Relaxed structures from a DFT study of the gas-phase reaction HCl + cyclo[OSiH2OSiH2OSiH2OSiH2] → HOSiH2OSiH2OSiH2OSiH2Cl; second reactant: a molecular model of a siloxane ring of four Si, surface modeled: silica

They can include metastable forms and fragments. Learned potentials proposed many of the starting structures.

A free molecule (1 Cl, 9 H, 4 O and 4 Si atoms, singlet), relaxed in ωB97X-D3(BJ):
18
pbc="F F F"
O -0.559 0.638 1.588
H -0.075 0.137 2.252
Si -2.03 0.048 1.121
H -2.79 1.185 0.571
H -2.709 -0.563 2.29
O -1.867 -1.123 -0.002
Si -0.952 -1.682 -1.231
H -1.197 -3.137 -1.34
H -1.304 -0.986 -2.486
O 0.636 -1.46 -0.929
Si 1.863 -0.894 -0.035
H 1.623 -1.194 1.399
H 3.109 -1.542 -0.493
O 2.056 0.715 -0.217
Si 1.342 2.151 -0.464
H 1.056 2.844 0.804
H 2.221 2.958 -1.335
Cl -0.422 1.905 -1.495
